Relaxed structures: P4/mmm FePt(001) on C2/m As2Te3(201)

7 cells of FePt(001) on 1 of As2Te3(201), with [110] along [010]; the film is strained by +4.3% and −4.6% in the plane and +0.2% along its normal. The learned potential PET-MAD placed the film on the substrate, for up to three pairs of terminations. DFT then relaxed up to 6 Å on each side of the interface, with the rest of the substrate held and the rest of the film rigid, and the same atoms of each slab alone.

The slab of C2/m As2Te3(201) alone (16 As and 24 Te atoms), relaxed in r2SCAN+rVV10:
40
Lattice="4.0217 0 0 -2.0108 12.8839 0 0 0 34.56" pbc="T T F"
Te 0.007 0.713 6.578
Te 2.017 4.099 7.136
Te -0.006 7.732 7.836
As 2.022 11.337 7.881
As 2.009 1.699 8.421
As -0.003 4.836 9.017
As 2.015 8.125 9.618
Te 0.011 11.747 9.624
Te 0.006 2.458 10.312
Te 2.016 5.828 10.905
Te 0 9.055 12.225
Te 2.011 12.422 12.867
As 0 6.723 13.463
Te 2.011 3.055 13.609
As 2.011 9.981 14.145
As 2.011 0.269 14.717
Te 2.011 7.196 15.254
As 0 3.528 15.399
Te 0 10.713 15.995
Te 0 1.196 16.638
Te 2.011 4.428 17.905
Te 0 7.795 18.548
As 2.011 2.096 19.144
Te 2.011 11.312 19.289
As 0 5.354 19.826
As 2.011 8.527 20.398
Te 0 2.569 20.935
As 0 11.785 21.08
Te 2.011 6.086 21.676
Te 0 9.453 22.319
Te 2.009 12.718 23.634
Te 2.008 3.203 24.319
Te 0.001 6.599 24.923
As 2.009 10.391 24.865
As 2.008 0.753 25.561
As -0.002 3.888 26.206
Te -0.003 10.82 26.646
As 2.01 7.103 26.665
Te -0.002 1.448 27.425
Te 2.008 4.904 28.032

The strained slab of P4/mmm FePt(001) alone (28 Fe and 28 Pt atoms), relaxed in r2SCAN+rVV10:
56
Lattice="4.0217 0 0 -2.0108 12.8839 0 0 0 26.88" pbc="T T F"
Fe 2.013 1.79 6.941
Fe 0.002 3.631 6.941
Fe 2.013 5.472 6.941
Fe 0.002 7.312 6.941
Fe 2.013 9.153 6.941
Fe 0.002 10.993 6.941
Fe 2.013 12.834 6.941
Pt 0.002 1.791 8.776
Pt 2.013 3.631 8.776
Pt 0.002 5.472 8.776
Pt 2.013 7.312 8.776
Pt 0.002 9.153 8.776
Pt 2.013 10.994 8.776
Pt 0.002 12.834 8.776
Fe 2.013 1.791 10.652
Fe 0.002 3.631 10.652
Fe 2.013 5.472 10.652
Fe 0.002 7.312 10.652
Fe 2.013 9.153 10.652
Fe 0.002 10.994 10.652
Fe 2.013 12.834 10.652
Pt 0.002 1.791 12.511
Pt 2.013 3.631 12.511
Pt 0.002 5.472 12.511
Pt 2.013 7.312 12.511
Pt 0.002 9.153 12.511
Pt 2.013 10.993 12.511
Pt 0.002 12.834 12.511
Fe 2.013 1.791 14.369
Fe 0.002 3.631 14.369
Fe 2.013 5.472 14.369
Fe 0.002 7.312 14.369
Fe 2.013 9.153 14.369
Fe 0.002 10.993 14.369
Fe 2.013 12.834 14.369
Pt 0.002 1.791 16.226
Pt 2.013 3.631 16.226
Pt 0.002 5.472 16.226
Pt 2.013 7.312 16.226
Pt 0.002 9.153 16.226
Pt 2.013 10.993 16.226
Pt 0.002 12.834 16.226
Fe 2.013 1.791 18.084
Fe 0.002 3.631 18.084
Fe 2.013 5.472 18.084
Fe 0.002 7.312 18.084
Fe 2.013 9.153 18.084
Fe 0.002 10.993 18.084
Fe 2.013 12.834 18.084
Pt 0.002 1.791 19.941
Pt 2.013 3.631 19.941
Pt 0.002 5.472 19.941
Pt 2.013 7.312 19.941
Pt 0.002 9.153 19.941
Pt 2.013 10.993 19.941
Pt 0.002 12.834 19.941
